Relaxed structures: P4/mmm MnPt(101) on P63/mmc Ru(10-11)

2 cells of MnPt(101) on 4 of Ru(10-11), with [1-1-1] along [1-210]; the film is strained by +3.0% and −2.2% in the plane and −0.4% along its normal. The learned potential PET-MAD placed the film on the substrate, for up to three pairs of terminations. DFT then relaxed up to 6 Å on each side of the interface, with the rest of the substrate held and the rest of the film rigid, and the same atoms of each slab alone.

The interface (24 Mn, 24 Pt and 48 Ru atoms), relaxed in r2SCAN+rVV10:
96
Lattice="-5.3983 0 0 0 -9.7305 0 0 0 38.4" pbc="T T F"
Ru -2.7 -5.038 7.396
Ru -0.001 -5.038 7.396
Ru -4.05 -0.173 7.396
Ru -1.351 -0.173 7.396
Ru -4.049 -7.259 7.68
Ru -1.35 -7.259 7.68
Ru -2.699 -2.393 7.68
Ru 0 -2.393 7.68
Ru -2.701 -8.813 9.352
Ru -0.002 -8.813 9.352
Ru -4.051 -3.947 9.352
Ru -1.352 -3.947 9.352
Ru -2.7 -6.187 9.656
Ru 0 -6.187 9.656
Ru -4.049 -1.321 9.656
Ru -1.35 -1.321 9.656
Ru -4.049 -7.674 11.406
Ru -1.35 -7.674 11.406
Ru -2.7 -2.808 11.406
Ru -0.001 -2.808 11.406
Ru -4.049 -5.054 11.742
Ru -1.35 -5.054 11.742
Ru -2.7 -0.189 11.742
Ru 0 -0.189 11.742
Ru -5.398 -6.548 13.439
Ru -2.701 -6.548 13.444
Ru -4.051 -1.671 13.428
Ru -1.348 -1.672 13.434
Ru -4.054 -8.776 13.784
Ru -1.347 -8.779 13.787
Ru -2.7 -3.918 13.772
Ru 0 -3.927 13.762
Ru -4.049 -5.383 15.479
Ru -1.347 -5.386 15.484
Ru -2.693 -0.51 15.502
Ru -0.01 -0.509 15.515
Ru -4.053 -2.772 15.812
Ru -1.345 -2.786 15.818
Ru -5.393 -7.667 15.88
Ru -2.703 -7.649 15.883
Ru -2.693 -4.285 17.503
Ru -0.007 -4.301 17.515
Ru -4.04 -9.188 17.588
Ru -1.357 -9.173 17.566
Ru -2.686 -1.713 17.737
Ru -4.046 -6.492 17.797
Ru -1.343 -6.484 17.833
Ru -0.012 -1.721 17.78
Pt -4.019 -2.974 19.799
Mn -1.331 -2.978 19.77
Mn -2.688 -5.401 19.921
Mn -5.368 -0.451 19.93
Pt -1.284 -7.857 20.038
Mn -3.998 -7.85 19.979
Pt -5.367 -5.428 19.959
Pt -2.683 -0.451 19.977
Pt -2.529 -3.851 22.104
Mn -5.234 -3.836 22.099
Mn -3.892 -1.447 22.109
Pt -1.187 -1.434 22.132
Pt -5.226 -8.738 22.213
Mn -2.536 -8.713 22.201
Pt -3.891 -6.283 22.18
Mn -1.191 -6.279 22.171
Pt -3.754 -9.641 24.387
Mn -1.063 -9.643 24.385
Mn -5.109 -7.19 24.393
Pt -2.409 -7.19 24.39
Pt -1.059 -4.751 24.364
Mn -3.756 -4.747 24.366
Pt -5.108 -2.332 24.36
Mn -2.411 -2.333 24.36
Mn -3.637 -8.101 26.6
Pt -0.938 -8.101 26.6
Pt -4.987 -5.669 26.6
Mn -2.287 -5.669 26.6
Pt -3.637 -3.236 26.6
Mn -0.938 -3.236 26.6
Mn -4.987 -0.804 26.6
Pt -2.287 -0.804 26.6
Pt -4.818 -9.013 28.824
Mn -2.119 -9.013 28.824
Pt -3.469 -6.581 28.824
Mn -0.77 -6.581 28.824
Mn -4.818 -4.148 28.824
Pt -2.119 -4.148 28.824
Mn -3.469 -1.715 28.824
Pt -0.77 -1.715 28.824
Mn -4.65 -7.493 31.049
Pt -1.951 -7.493 31.049
Mn -3.301 -5.06 31.049
Pt -0.602 -5.06 31.049
Pt -4.65 -2.627 31.049
Mn -1.951 -2.627 31.049
Pt -3.301 -0.195 31.049
Mn -0.601 -0.195 31.049

The strained slab of P4/mmm MnPt(101) alone (24 Mn and 24 Pt atoms), relaxed in r2SCAN+rVV10:
48
Lattice="-5.3983 0 0 0 -9.7305 0 0 0 25.6" pbc="T T F"
Mn -4.012 -7.772 7.176
Mn -2.663 -5.34 7.176
Mn -1.313 -2.907 7.176
Mn -5.362 -0.474 7.176
Pt -1.333 -7.756 7.297
Pt -5.382 -5.323 7.297
Pt -4.032 -2.89 7.297
Pt -2.683 -0.458 7.297
Mn -2.46 -8.718 9.444
Mn -1.11 -6.286 9.444
Mn -5.159 -3.853 9.444
Mn -3.809 -1.421 9.444
Pt -5.144 -8.731 9.47
Pt -3.795 -6.298 9.47
Pt -2.445 -3.865 9.47
Pt -1.096 -1.433 9.47
Pt -3.683 -9.617 11.696
Mn -0.987 -9.617 11.682
Mn -5.035 -7.185 11.682
Pt -2.333 -7.185 11.696
Mn -3.686 -4.752 11.682
Pt -0.984 -4.752 11.696
Pt -5.032 -2.319 11.696
Mn -2.336 -2.32 11.682
Mn -3.546 -8.093 13.912
Pt -0.846 -8.093 13.912
Pt -4.895 -5.661 13.912
Mn -2.196 -5.661 13.912
Pt -3.546 -3.228 13.912
Mn -0.846 -3.228 13.912
Mn -4.895 -0.795 13.912
Pt -2.196 -0.795 13.912
Pt -4.727 -9.005 16.137
Mn -2.028 -9.005 16.137
Pt -3.377 -6.573 16.137
Mn -0.678 -6.573 16.137
Mn -4.727 -4.14 16.137
Pt -2.028 -4.14 16.137
Mn -3.377 -1.707 16.137
Pt -0.678 -1.707 16.137
Mn -4.559 -7.484 18.361
Pt -1.86 -7.484 18.361
Mn -3.209 -5.052 18.361
Pt -0.51 -5.052 18.361
Pt -4.559 -2.619 18.361
Mn -1.86 -2.619 18.361
Pt -3.209 -0.187 18.361
Mn -0.51 -0.187 18.361
